Relaxed structures: In0.3125Ga0.6875Sb/In0.8125Al0.1875Sb on In0.3125Ga0.6875Sb(001)

Each layer is strained to the substrate's lattice, and an alloy is one quasirandom cell.

Bulk In0.8125Al0.1875Sb, strained in its (001) plane (In0.8125Al0.1875Sb), relaxed in r2SCAN+rVV10:
{"group": "C2", "cell": {"a": 12.48, "b": 12.48, "c": 13.354, "beta": 90.0}, "sites": [["Al", "2a", 0, 0.7461, 0], ["Al", "4c", 0.0004, 0.5019, 0.7518], ["In", "2a", 0, 0.254, 0], ["In", "2b", 0, 0.254, 0.5], ["In", "2b", 0, 0.7461, 0.5], ["In", "4c", 0.0007, 0.998, 0.2482], ["In", "4c", 0.2462, 0.5001, 0.5001], ["In", "4c", 0.2464, 0.4998, 0.9998], ["In", "4c", 0.2481, 0.7495, 0.752], ["In", "4c", 0.2482, 0.7506, 0.2484], ["Sb", "4c", 0.1152, 0.6248, 0.8752], ["Sb", "4c", 0.1199, 0.6201, 0.3689], ["Sb", "4c", 0.1201, 0.38, 0.131], ["Sb", "4c", 0.1206, 0.3808, 0.6325], ["Sb", "4c", 0.1207, 0.8693, 0.1172], ["Sb", "4c", 0.1253, 0.1255, 0.8766], ["Sb", "4c", 0.1254, 0.8744, 0.6234], ["Sb", "4c", 0.126, 0.125, 0.3751]]}

A superlattice of the two layers (5 Al, 15 Ga, 28 In and 48 Sb atoms), relaxed in r2SCAN:
96
Lattice="8.8247 0 0 0 8.8247 0 0 0 38.7628" pbc="T T T"
In 0.014 4.451 0.794
Ga 4.401 4.457 0.813
In 0.019 8.779 0.756
In 4.398 8.791 0.792
Sb 2.288 4.433 2.445
Sb 6.535 4.503 2.37
Sb 6.63 8.729 2.438
Sb 2.2 8.812 2.515
Ga 2.224 2.225 3.978
In 6.612 2.222 3.979
Ga 2.22 6.605 3.996
Ga 6.605 6.599 3.968
Sb 4.432 6.618 5.49
Sb 8.806 6.603 5.47
Sb 0.091 2.216 5.565
Sb 4.33 2.204 5.583
Ga 4.415 4.44 7.019
Ga 8.822 4.439 7.018
Ga 4.414 8.794 7.022
Ga 8.821 8.792 7.021
Sb 6.618 4.409 8.529
Sb 2.206 4.503 8.475
Sb 2.218 8.727 8.496
Sb 6.602 0.003 8.55
Ga 2.225 6.601 10.047
Ga 6.602 6.605 10.049
In 2.222 2.214 10.073
Ga 6.597 2.221 10.063
Sb 0.015 6.624 11.499
Sb 8.727 2.195 11.617
Sb 4.398 6.539 11.575
Sb 4.502 2.298 11.691
In 0.01 4.45 13.238
Ga 4.41 4.457 13.23
In 4.407 8.793 13.238
In 0.011 8.781 13.273
Sb 6.528 4.526 14.803
Sb 2.299 4.41 14.864
Sb 6.601 8.713 14.927
Sb 2.231 0.01 14.986
In 6.589 2.244 16.415
Ga 2.242 6.588 16.419
Ga 6.583 6.581 16.447
Ga 2.249 2.244 16.45
Sb 0.004 6.595 17.868
Sb 0.08 2.221 17.971
Sb 4.408 6.534 17.976
Sb 4.345 2.294 18.077
Al 4.414 4.447 19.63
In 8.82 4.446 19.64
In 4.416 8.792 19.632
In 8.819 8.785 19.622
Sb 2.295 4.438 21.21
Sb 6.529 4.501 21.256
Sb 2.211 8.808 21.31
Sb 6.61 8.734 21.356
In 2.242 2.243 22.926
In 6.587 2.236 22.915
Al 6.585 6.585 22.927
In 2.237 6.587 22.97
Sb 8.728 6.603 24.501
Sb 0 2.215 24.568
Sb 4.508 6.532 24.603
Sb 4.417 2.294 24.67
Al 4.429 4.43 26.238
In 8.812 4.428 26.244
In 4.427 8.808 26.234
In 8.809 8.803 26.235
Sb 2.295 4.424 27.826
Sb 6.531 4.413 27.848
Sb 6.609 0 27.949
Sb 2.214 8.816 27.925
In 2.24 2.24 29.591
In 6.587 2.24 29.591
In 2.24 6.587 29.592
In 6.585 6.585 29.592
Sb 8.822 6.611 31.241
Sb 8.814 2.213 31.255
Sb 4.415 6.532 31.339
Sb 4.426 2.294 31.351
Al 4.435 4.422 32.94
In 8.799 4.42 32.948
In 4.433 8.818 32.94
In 8.795 8.815 32.956
Sb 2.295 4.402 34.492
Sb 2.217 0.015 34.608
Sb 6.526 4.493 34.592
Sb 6.595 8.741 34.706
In 2.24 6.58 36.222
In 6.578 2.243 36.268
In 2.249 2.251 36.264
Al 6.574 6.578 36.257
Sb 8.754 6.594 37.776
Sb 0.005 2.222 37.903
Sb 4.47 6.524 37.909
Sb 4.41 2.309 38.033
